Relaxed surfaces of AgPdZr2F11 (C2/m)

Miller indices refer to the conventional cell with roughly a = 9.4 Å, b = 7.0 Å, c = 7.8 Å, beta = 115.7°. A slab's termination, or an adsorbate's site, needn't be the most stable one. Unless it was free, the lattice is the bulk crystal's, which may come from another functional.

A (100) slab with CO added as an adsorbate (4 Ag, 1 C, 44 F, 1 O, 4 Pd and 8 Zr atoms), relaxed in r2SCAN with the first 34 atoms held:
62
Lattice="10.506 0 0 -1.2001 10.4373 0 0 0 23.3918" pbc="T T F"
F 10.276 0.215 6.309
F 4.421 5.433 6.314
F 7.387 2.79 6.366
F 1.538 8.006 6.363
Zr 10.245 0.223 8.22
F 8.086 0.59 8.155
F 9.635 2.327 8.173
Zr 4.392 5.441 8.225
F 2.233 5.808 8.159
F 3.783 7.545 8.175
F 1.475 1.39 8.284
Zr 7.509 2.663 8.253
F 3.432 3.583 8.268
F 6.129 6.609 8.288
Zr 1.656 7.882 8.251
F 8.084 8.802 8.263
F 5.775 1.492 8.386
F 8.473 4.52 8.404
F -0.078 6.711 8.38
F 2.62 9.738 8.402
Pd 3.614 1.453 8.473
Ag 0.688 4.061 8.474
F 5.95 4.051 8.507
Pd 8.268 6.672 8.472
F 0.096 9.269 8.5
Ag 5.34 9.281 8.479
F 10.042 0.393 10.201
F 4.188 5.612 10.206
F 7.645 2.53 10.308
F 1.79 7.751 10.306
F 3.628 1.469 10.586
F 8.278 6.691 10.584
F 1.229 3.609 10.686
F 5.881 8.828 10.691
Pd 7.624 2.571 12.422
F -0.541 5.174 12.402
Pd 1.796 7.768 12.415
Ag -1.125 10.37 12.421
F 4.108 10.388 12.409
F 5.475 2.486 12.515
F 7.463 4.717 12.49
Ag 4.562 5.303 12.489
F -0.357 7.731 12.517
F 1.587 9.912 12.498
Zr 3.738 1.331 12.637
F 9.764 2.62 12.625
F 3.121 3.362 12.641
F 1.955 5.633 12.585
Zr 8.412 6.574 12.635
F 6.326 6.956 12.62
F 3.936 7.855 12.564
F 7.821 0.442 12.652
F 1.588 1.643 12.747
Zr 0.995 3.76 12.661
Zr 5.688 9.022 12.666
F 7.857 8.673 12.77
F 3.858 1.27 14.533
C 5.034 4.888 14.53
F 8.467 6.438 14.53
F 1.064 3.818 14.573
F 5.621 8.919 14.577
O 5.497 4.467 15.465

A (100) slab with CO added as an adsorbate (4 Ag, 1 C, 44 F, 1 O, 4 Pd and 8 Zr atoms), relaxed in r2SCAN with the first 34 atoms held:
62
Lattice="10.506 0 0 -1.2001 10.4373 0 0 0 23.3918" pbc="T T F"
F 10.276 0.215 6.309
F 4.421 5.433 6.314
F 7.387 2.79 6.366
F 1.538 8.006 6.363
Zr 10.245 0.223 8.22
F 8.086 0.59 8.155
F 9.635 2.327 8.173
Zr 4.392 5.441 8.225
F 2.233 5.808 8.159
F 3.783 7.545 8.175
F 1.475 1.39 8.284
Zr 7.509 2.663 8.253
F 3.432 3.583 8.268
F 6.129 6.609 8.288
Zr 1.656 7.882 8.251
F 8.084 8.802 8.263
F 5.775 1.492 8.386
F 8.473 4.52 8.404
F -0.078 6.711 8.38
F 2.62 9.738 8.402
Pd 3.614 1.453 8.473
Ag 0.688 4.061 8.474
F 5.95 4.051 8.507
Pd 8.268 6.672 8.472
F 0.096 9.269 8.5
Ag 5.34 9.281 8.479
F 10.042 0.393 10.201
F 4.188 5.612 10.206
F 7.645 2.53 10.308
F 1.79 7.751 10.306
F 3.628 1.469 10.586
F 8.278 6.691 10.584
F 1.229 3.609 10.686
F 5.881 8.828 10.691
F 5.462 2.533 12.401
F 7.421 4.73 12.369
F -0.542 5.144 12.382
Ag 4.81 5.083 12.361
Pd 1.811 7.757 12.422
Ag -1.153 10.4 12.406
F 4.141 10.397 12.392
F 7.884 0.374 12.521
Pd 7.663 2.545 12.481
F 9.843 2.57 12.485
F -0.347 7.703 12.535
F 1.62 9.908 12.515
Zr 3.771 1.332 12.633
Zr 8.419 6.545 12.629
F 3.944 7.839 12.633
F 1.656 1.657 12.748
Zr 1.034 3.768 12.662
F 1.975 5.63 12.653
Zr 5.687 8.987 12.668
F 3.175 3.415 12.771
F 6.282 6.898 12.757
F 7.855 8.608 12.765
F 3.991 1.268 14.521
C 7.658 2.585 14.522
F 8.492 6.299 14.515
F 0.846 3.74 14.572
F 5.676 9.141 14.58
O 7.687 2.58 15.644

A (100) slab (4 Ag, 44 F, 4 Pd and 8 Zr atoms), relaxed in r2SCAN with the first 34 atoms held:
60
Lattice="10.506 0 0 -1.2001 10.4373 0 0 0 23.3918" pbc="T T F"
F 10.276 0.215 6.309
F 4.421 5.433 6.314
F 7.387 2.79 6.366
F 1.538 8.006 6.363
Zr 10.245 0.223 8.22
F 8.086 0.59 8.155
F 9.635 2.327 8.173
Zr 4.392 5.441 8.225
F 2.233 5.808 8.159
F 3.783 7.545 8.175
F 1.475 1.39 8.284
Zr 7.509 2.663 8.253
F 3.432 3.583 8.268
F 6.129 6.609 8.288
Zr 1.656 7.882 8.251
F 8.084 8.802 8.263
F 5.775 1.492 8.386
F 8.473 4.52 8.404
F -0.078 6.711 8.38
F 2.62 9.738 8.402
Pd 3.614 1.453 8.473
Ag 0.688 4.061 8.474
F 5.95 4.051 8.507
Pd 8.268 6.672 8.472
F 0.096 9.269 8.5
Ag 5.34 9.281 8.479
F 10.042 0.393 10.201
F 4.188 5.612 10.206
F 7.645 2.53 10.308
F 1.79 7.751 10.306
F 3.628 1.469 10.586
F 8.278 6.691 10.584
F 1.229 3.609 10.686
F 5.881 8.828 10.691
Pd 7.651 2.536 12.421
Ag 4.722 5.145 12.419
F -0.54 5.154 12.39
Pd 1.798 7.754 12.419
Ag -1.133 10.365 12.415
F 4.113 10.374 12.39
F 5.491 2.495 12.513
F 7.443 4.689 12.482
F -0.363 7.715 12.509
F 1.589 9.907 12.486
F 7.834 0.406 12.632
Zr 3.757 1.325 12.64
F 9.79 2.596 12.603
F 1.982 5.623 12.622
Zr 8.409 6.543 12.638
F 3.938 7.815 12.603
F 1.628 1.662 12.716
F 3.179 3.398 12.739
Zr 1.02 3.764 12.667
F 6.282 6.881 12.717
F 7.832 8.618 12.742
Zr 5.673 8.984 12.672
F 3.871 1.202 14.528
F 8.522 6.418 14.526
F 0.984 3.781 14.578
F 5.634 8.996 14.583

A (100) slab with H added as an adsorbate (4 Ag, 44 F, 1 H, 4 Pd and 8 Zr atoms, net moment 1 μB), relaxed in r2SCAN with the first 34 atoms held:
61
Lattice="10.506 0 0 -1.2001 10.4373 0 0 0 23.3918" pbc="T T F"
F 10.276 0.215 6.309
F 4.421 5.433 6.314
F 7.387 2.79 6.366
F 1.538 8.006 6.363
Zr 10.245 0.223 8.22
F 8.086 0.59 8.155
F 9.635 2.327 8.173
Zr 4.392 5.441 8.225
F 2.233 5.808 8.159
F 3.783 7.545 8.175
F 1.475 1.39 8.284
Zr 7.509 2.663 8.253
F 3.432 3.583 8.268
F 6.129 6.609 8.288
Zr 1.656 7.882 8.251
F 8.084 8.802 8.263
F 5.775 1.492 8.386
F 8.473 4.52 8.404
F -0.078 6.711 8.38
F 2.62 9.738 8.402
Pd 3.614 1.453 8.473
Ag 0.688 4.061 8.474
F 5.95 4.051 8.507
Pd 8.268 6.672 8.472
F 0.096 9.269 8.5
Ag 5.34 9.281 8.479
F 10.042 0.393 10.201
F 4.188 5.612 10.206
F 7.645 2.53 10.308
F 1.79 7.751 10.306
F 3.628 1.469 10.586
F 8.278 6.691 10.584
F 1.229 3.609 10.686
F 5.881 8.828 10.691
Pd 7.65 2.545 12.42
F -0.534 5.173 12.387
Ag 4.728 5.152 12.407
Ag -1.13 10.374 12.408
F 4.108 10.38 12.394
F 5.487 2.5 12.515
F 7.451 4.7 12.493
F -0.349 7.733 12.484
Pd 1.792 7.769 12.471
F 1.585 9.901 12.47
F 7.826 0.411 12.633
Zr 3.751 1.331 12.637
F 9.792 2.617 12.61
F 1.985 5.652 12.587
Zr 8.413 6.558 12.635
F 3.919 7.822 12.572
F 1.629 1.671 12.715
F 3.177 3.411 12.734
Zr 1.022 3.784 12.662
F 6.281 6.891 12.718
F 7.832 8.627 12.738
Zr 5.665 8.991 12.667
H 1.776 7.796 13.947
F 3.858 1.195 14.525
F 8.544 6.443 14.523
F 1.005 3.808 14.574
F 5.618 8.982 14.578

A (100) slab (4 Ag, 44 F, 4 Pd and 8 Zr atoms), relaxed in HSE06+D4 with the first 34 atoms held:
60
Lattice="10.506 0 0 -1.2001 10.4373 0 0 0 23.3918" pbc="T T F"
F 10.276 0.215 6.309
F 4.421 5.433 6.314
F 7.387 2.79 6.366
F 1.538 8.006 6.363
Zr 10.245 0.223 8.22
F 8.086 0.59 8.155
F 9.635 2.327 8.173
Zr 4.392 5.441 8.225
F 2.233 5.808 8.159
F 3.783 7.545 8.175
F 1.475 1.39 8.284
Zr 7.509 2.663 8.253
F 3.432 3.583 8.268
F 6.129 6.609 8.288
Zr 1.656 7.882 8.251
F 8.084 8.802 8.263
F 5.775 1.492 8.386
F 8.473 4.52 8.404
F -0.078 6.711 8.38
F 2.62 9.738 8.402
Pd 3.614 1.453 8.473
Ag 0.688 4.061 8.474
F 5.95 4.051 8.507
Pd 8.268 6.672 8.472
F 0.096 9.269 8.5
Ag 5.34 9.281 8.479
F 10.042 0.393 10.201
F 4.188 5.612 10.206
F 7.645 2.53 10.308
F 1.79 7.751 10.306
F 3.628 1.469 10.586
F 8.278 6.691 10.584
F 1.229 3.609 10.686
F 5.881 8.828 10.691
Pd 7.666 2.538 12.412
Ag 4.76 5.129 12.412
F -0.526 5.161 12.369
Pd 1.813 7.757 12.41
Ag -1.097 10.352 12.409
F 4.127 10.38 12.376
F 5.505 2.481 12.504
F 7.478 4.693 12.483
F -0.348 7.7 12.5
F 1.624 9.911 12.485
F 7.824 0.41 12.626
Zr 3.773 1.325 12.632
F 9.8 2.626 12.602
F 1.971 5.629 12.622
Zr 8.427 6.544 12.631
F 3.947 7.845 12.605
F 1.649 1.674 12.705
F 3.185 3.396 12.72
Zr 1.032 3.772 12.658
F 6.303 6.892 12.708
F 7.838 8.614 12.723
Zr 5.684 8.989 12.663
F 3.885 1.21 14.513
F 8.544 6.425 14.511
F 1 3.783 14.562
F 5.654 8.999 14.567

A (100) slab with H added as an adsorbate (4 Ag, 44 F, 1 H, 4 Pd and 8 Zr atoms, net moment 1 μB), relaxed in HSE06+D4 with the first 34 atoms held:
61
Lattice="10.506 0 0 -1.2001 10.4373 0 0 0 23.3918" pbc="T T F"
F 10.276 0.215 6.309
F 4.421 5.433 6.314
F 7.387 2.79 6.366
F 1.538 8.006 6.363
Zr 10.245 0.223 8.22
F 8.086 0.59 8.155
F 9.635 2.327 8.173
Zr 4.392 5.441 8.225
F 2.233 5.808 8.159
F 3.783 7.545 8.175
F 1.475 1.39 8.284
Zr 7.509 2.663 8.253
F 3.432 3.583 8.268
F 6.129 6.609 8.288
Zr 1.656 7.882 8.251
F 8.084 8.802 8.263
F 5.775 1.492 8.386
F 8.473 4.52 8.404
F -0.078 6.711 8.38
F 2.62 9.738 8.402
Pd 3.614 1.453 8.473
Ag 0.688 4.061 8.474
F 5.95 4.051 8.507
Pd 8.268 6.672 8.472
F 0.096 9.269 8.5
Ag 5.34 9.281 8.479
F 10.042 0.393 10.201
F 4.188 5.612 10.206
F 7.645 2.53 10.308
F 1.79 7.751 10.306
F 3.628 1.469 10.586
F 8.278 6.691 10.584
F 1.229 3.609 10.686
F 5.881 8.828 10.691
Pd 7.672 2.558 12.41
F -0.513 5.186 12.366
Ag 4.744 5.176 12.416
Ag -1.077 10.365 12.398
F 4.13 10.393 12.376
F 5.514 2.499 12.5
F 7.486 4.71 12.491
F -0.345 7.73 12.505
Pd 1.82 7.777 12.502
F 1.621 9.933 12.495
F 7.832 0.43 12.625
Zr 3.782 1.351 12.628
F 9.807 2.647 12.609
F 1.992 5.646 12.617
Zr 8.43 6.563 12.627
F 3.959 7.852 12.605
F 1.658 1.695 12.718
F 3.195 3.416 12.708
Zr 1.037 3.789 12.655
F 6.313 6.911 12.721
F 7.846 8.634 12.712
Zr 5.696 9.013 12.66
H 1.81 7.806 13.968
F 3.9 1.232 14.51
F 8.562 6.448 14.508
F 1.014 3.821 14.56
F 5.654 9.022 14.564

A (11-1) slab (8 Ag, 88 F, 8 Pd and 16 Zr atoms, net moment 4 μB), relaxed in r2SCAN:
120
Lattice="5.882 0 0 2.1275 15.765 0 0 0 35.1267" pbc="T T F"
F 2.954 0.218 7.456
F 5.376 8.587 7.498
F 5.858 0.955 7.761
Pd 1.807 1.496 8.448
F 4.56 5.94 8.445
F 5.892 13.838 8.496
Zr 6.623 15.598 8.93
F 1.376 6.463 9.012
Zr 5.608 7.493 9.016
F 3.587 1.9 9.142
F 2.386 14.541 9.187
F 0.996 2.918 9.607
Ag 2.883 4.784 9.74
Ag 3.968 12.885 9.741
F 2.496 10.743 9.843
F 6.596 8.914 10.15
F 5.549 0.942 10.469
F 4.258 7.647 10.473
F 5.438 15.359 10.55
F 5.749 11.68 10.695
F 4.706 3.989 10.916
Zr 7.206 10.58 11.409
Zr 6.003 2.656 11.543
F 1.478 4.341 11.698
F 2.567 12.327 11.756
F 1.692 1.61 12.227
F 2.679 9.42 12.38
F 5.772 9.495 12.505
F 2.753 6.368 12.582
Pd 4.241 7.967 12.645
Pd 3.166 0.067 12.669
F 4.604 1.718 12.678
F 3.822 14.259 12.699
F 5.828 6.485 12.854
F 6.899 14.449 13.043
F 6.93 11.584 13.317
F 5.961 3.648 13.421
Zr 1.392 5.326 13.677
Zr 2.428 13.169 13.725
F 2.72 4.03 14.284
F 3.716 11.837 14.349
F 3.034 0.417 14.789
F 4.183 8.283 14.785
F 2.164 6.751 15.014
Ag 5.614 10.599 15.016
F 3.218 14.541 15.134
Ag 4.576 2.861 15.17
F 6.123 5.157 15.385
F 7.148 12.94 15.427
F 0.59 1.533 15.706
F 1.702 9.473 15.69
Zr 1.84 0.221 16.44
Zr 2.92 8.129 16.415
F 3.265 1.808 16.82
F 4.33 9.707 16.819
F 4.265 6.849 17.214
F 5.332 14.733 17.252
F 1.468 7.122 17.456
F 2.517 14.99 17.532
F 4.489 3.84 17.594
Pd 5.918 5.492 17.555
Pd 6.969 13.338 17.571
F 5.537 11.708 17.671
F 1.673 4.097 17.875
F 2.74 11.981 17.913
F 1.613 1.257 18.307
F 2.676 9.123 18.308
Zr 3.038 2.844 18.686
Zr 4.086 10.701 18.712
F 4.288 1.531 19.42
F 5.304 9.357 19.436
F 5.74 5.89 19.7
F 6.765 13.672 19.742
Ag 0.302 0.204 19.956
F 3.787 4.289 19.992
Ag 1.392 8.231 20.111
F 4.842 12.079 20.112
F 1.844 2.648 20.338
F 2.823 10.547 20.341
F 3.29 6.993 20.778
F 4.286 14.8 20.843
Zr 4.578 5.661 21.401
Zr 5.614 13.504 21.45
F 6.927 15.182 21.705
F 5.958 7.246 21.81
F 5.988 4.381 22.084
F 7.06 12.345 22.273
F 0.274 1.346 22.449
F 3.183 4.571 22.427
Pd 1.712 2.998 22.458
Pd 2.765 10.863 22.481
F 4.253 12.462 22.545
F 7.116 9.335 22.622
F 4.327 9.41 22.747
F 3.186 1.455 22.9
F 4.439 6.503 23.371
F 5.528 14.489 23.429
Zr 4.757 0.408 23.583
Zr 5.681 8.25 23.718
F 2.3 14.841 24.211
F 1.256 7.15 24.432
F 1.568 3.471 24.577
F 5.211 2.123 24.658
F 2.748 11.183 24.653
F 6.292 9.915 24.977
F 4.51 8.087 25.283
Ag 3.037 5.945 25.386
Ag 4.122 14.046 25.387
F 3.882 0.146 25.52
F 4.619 4.289 25.94
F 1.291 1.165 25.985
Zr 7.28 11.337 26.111
F 5.629 12.367 26.115
Zr 6.264 3.232 26.197
F 1.114 4.992 26.631
Pd 3.071 1.569 26.679
F 2.445 12.89 26.682
F 4.902 2.11 27.366
F 1.63 10.243 27.629
F 1.924 2.847 27.671

A (100) slab (6 Ag, 66 F, 6 Pd and 12 Zr atoms), relaxed in r2SCAN:
90
Lattice="10.506 0 0 -1.2001 10.4373 0 0 0 27.634" pbc="T T F"
F 10.227 0.224 7.63
F 4.373 5.443 7.632
F 7.441 2.703 7.705
F 1.59 7.926 7.705
Zr 10.302 0.242 9.544
F 1.533 1.419 9.473
F 9.694 2.341 9.496
Ag 0.763 4.063 9.532
Zr 4.45 5.462 9.545
F 6.186 6.636 9.477
F 3.84 7.559 9.499
Ag 5.398 9.298 9.535
F 8.144 0.601 9.572
Zr 7.566 2.681 9.603
F 3.479 3.599 9.581
F 8.535 4.541 9.605
F 2.29 5.82 9.572
Zr 1.712 7.898 9.603
F 8.134 8.818 9.583
F 2.684 9.76 9.606
Pd 3.67 1.464 9.68
F 5.824 1.508 9.704
F -0.029 6.729 9.704
Pd 8.323 6.683 9.682
F 6.009 4.079 9.79
F 0.158 9.3 9.79
F 10.181 0.424 11.524
F 4.325 5.638 11.525
F 7.694 2.622 11.643
F 1.843 7.842 11.643
F 3.552 1.403 11.787
F 8.206 6.619 11.788
F 0.927 3.72 11.873
F 5.582 8.937 11.871
F 5.4 2.526 13.654
F 3.082 3.458 13.707
F -0.453 7.744 13.653
F 7.735 8.677 13.707
Ag 0 0 13.815
F 5.253 0 13.813
F 7.748 0.429 13.848
Zr 3.691 1.399 13.817
Pd 7.58 2.609 13.817
Zr 0.962 3.82 13.817
F 7.411 4.789 13.786
F -0.6 5.219 13.821
Ag 4.653 5.219 13.819
F 1.895 5.648 13.848
Zr 8.344 6.618 13.818
Pd 1.726 7.828 13.817
Zr 5.615 9.038 13.816
F 1.558 10.008 13.786
F 1.571 1.76 13.927
F 6.224 6.979 13.927
F 9.759 2.693 13.98
F 3.906 7.912 13.981
F 3.726 1.499 15.761
F 1.101 3.816 15.847
F 8.377 6.719 15.763
F 5.753 9.037 15.846
F 7.465 2.597 15.991
F 1.61 7.813 15.991
F 4.978 4.794 16.11
F -0.872 10.018 16.109
F 9.15 1.14 17.844
F 3.295 6.356 17.844
F 9.335 3.71 17.93
F 3.482 8.927 17.93
F 6.624 0.678 18.029
Zr 7.593 2.538 18.031
Pd 0.983 3.755 17.954
F 0.769 5.896 18.028
Zr 1.741 7.758 18.03
Pd 5.636 8.973 17.952
Ag 3.89 1.155 18.102
F 1.174 1.619 18.053
F 5.465 2.878 18.138
F 7.015 4.617 18.062
Zr 4.857 4.976 18.09
Ag 8.561 6.357 18.099
F 5.825 6.838 18.051
F -0.388 8.097 18.135
F 1.163 9.836 18.062
Zr -0.997 10.194 18.089
F 3.12 3.8 18.161
F 7.773 9.02 18.157
F 7.718 2.516 19.929
F 1.862 7.73 19.929
F 4.932 4.994 20.004
F -0.92 10.213 20.002

A (11-2) slab (10 Ag, 110 F, 10 Pd and 20 Zr atoms), relaxed in r2SCAN:
150
Lattice="11.7639 0 0 -5.2192 11.567 0 0 0 32.0928" pbc="T T F"
F 1.181 4.513 7.523
F 2.989 9.059 7.716
F 6.912 4.665 7.806
F -3.067 9.141 7.768
F 9.03 2.951 8.127
F 0.82 11.415 8.448
F 0.156 0.05 8.558
Zr 2.126 10.01 9.141
F -2.231 11.479 9.053
F 3.539 11.465 9.12
F 0.589 8.751 9.211
Zr -3.817 10.174 9.207
Pd 4.639 1.267 9.29
Zr 1.665 4.241 9.336
F 3.048 5.651 9.325
Ag 4.802 7.231 9.27
Ag -1.279 7.34 9.252
Pd 10.283 1.441 9.371
F 3.072 2.803 9.411
Zr 7.803 4 9.364
F 6.379 8.985 9.426
F 9.112 5.49 9.473
F 6.234 2.65 9.553
F 0.183 2.867 9.581
F 0.369 5.64 10.224
F 6.27 5.539 10.261
F 8.856 2.491 10.491
F -2.716 8.926 10.468
F 3.214 8.916 10.481
F 1.403 10.812 10.981
F -4.126 10.97 11.125
F 10.684 0.601 11.336
F 4.671 0.832 11.368
F 1.813 4.233 11.494
F 7.728 4.301 11.544
F -0.946 7.012 11.909
F 4.918 7.002 11.866
F -0.893 4.106 12.285
F 4.919 4.105 12.325
Zr 0.397 5.55 12.447
Zr 6.271 5.525 12.397
F 1.853 6.955 12.42
F 7.69 6.975 12.49
Pd -2.475 8.434 12.604
Pd 3.446 8.443 12.605
F -0.912 9.944 12.74
F 5.051 9.904 12.813
Zr 0.552 11.343 12.796
Ag 3.042 2.759 12.88
Ag 8.92 2.771 12.923
Zr 6.499 11.337 12.851
F 7.095 1.182 13.038
F 1.251 1.211 13.166
F 1.911 9.871 13.28
F -3.966 9.824 13.366
F 4.436 1.122 13.834
F 10.358 1.13 13.842
F 7.274 4.527 13.949
F 1.446 4.559 13.939
F -0.503 6.128 14.248
F 5.365 6.153 14.229
F -2.209 7.943 14.706
F 3.637 7.935 14.69
F 0.502 11.142 14.935
F 6.404 11.153 14.987
F 3.338 2.642 15.49
F 9.224 2.644 15.495
F 6.132 2.336 15.884
F 0.249 2.356 15.894
Zr 4.57 1.059 15.987
Zr 10.456 1.068 16.011
Pd 1.697 3.957 16.046
Pd 7.579 3.957 16.046
Ag 2.036 9.745 16.009
F -2.153 11.384 15.973
F 3.741 11.384 15.955
Zr 4.701 6.847 16.082
Zr -1.177 6.856 16.106
F 0.327 8.098 16.12
F 6.197 8.098 16.138
Ag -3.862 9.737 16.084
F 3.144 5.559 16.199
F 9.025 5.579 16.209
F 0.055 5.273 16.602
F 5.933 5.271 16.598
F 3.534 8.329 17.106
F -2.328 8.339 17.157
F 0.383 11.539 17.387
F 6.301 11.547 17.403
F 3.896 1.787 17.845
F 9.792 1.762 17.864
F 7.883 3.388 18.144
F 1.947 3.355 18.153
F -1.043 6.793 18.258
F 4.799 6.785 18.251
F 2.14 9.658 18.727
F -3.737 9.611 18.813
F 2.142 6.704 18.926
F 8.062 6.733 19.055
Ag 6.237 5.144 19.17
Ag 0.351 5.156 19.213
Zr 3.439 8.145 19.242
Zr -2.378 8.139 19.297
F 4.887 9.578 19.28
F -0.914 9.538 19.353
Pd 0.649 11.048 19.488
Pd 6.491 11.039 19.488
F 7.467 0.94 19.602
Zr 2.996 2.365 19.646
F 1.54 0.96 19.673
Zr 8.886 2.39 19.696
F -1.525 3.81 19.768
F 4.286 3.809 19.808
F 4.339 0.903 20.183
F 10.239 0.913 20.227
F 7.429 3.614 20.549
F 1.581 3.682 20.599
F -1.278 7.083 20.725
F 4.473 7.314 20.757
F 2.3 8.512 20.968
F -3.229 8.67 21.112
F 6.302 5.424 21.601
F 0.89 10.556 21.624
F 6.724 10.565 21.612
F 8.887 2.376 21.832
F 3.025 2.275 21.868
F 3.21 5.048 22.512
F 8.923 5.265 22.54
F 6.046 2.425 22.619
Zr 7.354 3.915 22.728
F 0.321 5.112 22.682
Pd 4.874 6.474 22.721
F 3.559 10.496 22.667
Ag 4.672 0.575 22.841
Ag 10.355 0.684 22.823
F 0.345 2.264 22.768
Zr 1.728 3.674 22.757
Pd -1.246 6.648 22.803
Zr 1.991 9.308 22.885
F -2.415 10.731 22.882
F 0.405 8.003 23.04
F 6.399 8.017 22.972
Zr -3.952 9.472 22.952
F 3.237 7.865 23.535
F -2.646 8.067 23.644
F 6.127 4.964 23.966
F 8.245 3.25 24.287
F 1.241 10.341 24.324
F 6.949 10.423 24.377
F 2.213 3.402 24.57

A (011) slab (10 Ag, 110 F, 10 Pd and 20 Zr atoms, net moment 0.1 μB), relaxed in r2SCAN:
150
Lattice="10.506 0 0 -4.2573 17.86 0 0 0 29.6448" pbc="T T F"
F 2.751 8.7 7.458
F 5.875 17.627 7.459
F 9.716 2.609 8.028
F 2.336 11.542 8.031
F 7.408 0.836 8.205
F 0.027 9.769 8.205
Zr 9.311 0.896 8.774
Zr 1.93 9.828 8.774
F 3.128 1.482 9.447
F 6.253 10.411 9.449
Ag 5.553 1.288 9.5
Ag -1.827 10.22 9.502
F 1.669 7.962 9.824
F 4.792 16.891 9.825
F 0.591 1.128 9.958
F -0.323 5.574 9.998
F 3.716 10.058 9.959
F 2.801 14.502 10
Pd 1.763 5.925 10.125
Pd 4.887 14.854 10.125
F 2.149 3.877 10.432
F 6.932 5.973 10.383
F -1.596 8.027 10.39
F 5.274 12.807 10.432
F -0.45 14.901 10.384
F 1.527 16.955 10.388
F 8.442 1.717 10.482
F 1.061 10.648 10.483
Zr 2.162 1.916 11.115
Zr 5.287 10.846 11.116
Zr 8.665 6.259 11.188
Zr 1.283 15.188 11.188
F 4.355 2.019 11.514
F 7.479 10.95 11.515
F 2.281 0.128 11.94
F 5.406 9.058 11.942
F 8.642 4.427 12.035
F 1.26 13.357 12.037
F 2.317 6.384 12.098
F 5.44 15.312 12.099
F 0.444 2.464 12.154
F 3.569 11.393 12.155
Ag 5.18 6.79 12.276
Ag -2.201 15.72 12.276
Pd 8.789 2.305 12.483
F -0.168 6.709 12.456
Pd 1.408 11.236 12.485
F 2.956 15.641 12.456
F 6.621 2.09 12.611
F 5.032 4.534 12.64
F -0.761 11.02 12.612
F -2.349 13.464 12.641
F 7.692 7.039 12.798
F 0.31 15.97 12.798
F 8.996 0.176 12.945
F 1.614 9.106 12.946
F 2.774 2.741 13.029
F 5.899 11.671 13.03
Zr 4.898 2.739 13.461
Zr -2.483 11.67 13.463
Zr 1.376 7.288 13.747
Zr 4.5 16.218 13.747
F 3.517 7.295 14.04
F -3.865 16.225 14.04
F 4.654 0.883 14.247
F 7.779 9.813 14.248
F 8.998 2.977 14.555
F 1.616 11.907 14.557
F 1.328 5.56 14.669
F -0.326 7.927 14.692
F 4.452 14.49 14.67
F 2.799 16.857 14.693
Ag 1.2 3.256 14.822
F 6.453 3.256 14.822
Pd 8.015 7.721 14.822
F -0.928 12.186 14.823
Ag 4.325 12.186 14.823
Pd 0.634 16.651 14.822
F 1.073 0.952 14.975
F 5.85 7.515 14.952
F 4.196 9.882 14.976
F -1.532 16.444 14.952
F 3.908 3.535 15.088
F 7.033 12.465 15.089
F 8.252 5.629 15.397
F 0.87 14.559 15.397
F 2.008 8.147 15.605
F 5.133 17.077 15.605
Zr 4.148 8.154 15.898
Zr -3.233 17.083 15.897
Zr 8.008 3.772 16.182
Zr 0.626 12.703 16.183
F -0.374 3.771 16.614
F 2.75 12.701 16.616
F 3.911 6.336 16.699
F -3.471 15.266 16.699
F 8.339 8.403 16.847
F 0.957 17.332 16.847
F 7.874 1.978 17.003
F 6.285 4.421 17.033
F 0.492 10.908 17.005
F -1.096 13.352 17.034
Pd 4.117 4.206 17.16
F 5.693 8.732 17.189
Pd 7.242 13.136 17.162
F -1.688 17.661 17.189
Ag 0.344 8.652 17.369
Ag 3.468 17.582 17.368
F 0.084 0.129 17.546
F 1.956 4.048 17.489
F 3.208 9.058 17.546
F 5.081 12.978 17.49
F 4.264 2.084 17.608
F 7.389 11.015 17.61
F 0.118 6.384 17.703
F 3.243 15.314 17.705
F 8.551 4.492 18.129
F 1.17 13.422 18.131
Zr 4.242 0.254 18.457
Zr 0.237 4.596 18.529
Zr 7.366 9.183 18.457
Zr 3.362 13.525 18.53
F 0.25 2.635 19.213
F 4.464 4.794 19.161
F 3.375 11.564 19.213
F -2.917 13.725 19.163
F 5.975 0.541 19.26
F 7.121 7.415 19.255
F -1.407 9.468 19.262
F -0.26 16.347 19.257
Pd 0.637 0.588 19.52
Pd 3.761 9.517 19.52
F 2.724 0.94 19.645
F 5.848 9.868 19.646
F 1.808 5.384 19.686
F 4.933 14.313 19.687
F 3.856 7.48 19.821
F -3.525 16.411 19.82
Ag 7.352 5.222 20.143
Ag -0.029 14.154 20.145
F -0.728 5.03 20.196
F 2.397 13.96 20.197
Zr 3.595 5.614 20.87
Zr 6.72 14.546 20.871
F 5.498 5.673 21.44
F -1.883 14.605 21.44
F 3.189 3.9 21.613
F 6.315 12.832 21.617
F 2.774 6.741 22.187
F 5.899 15.675 22.186
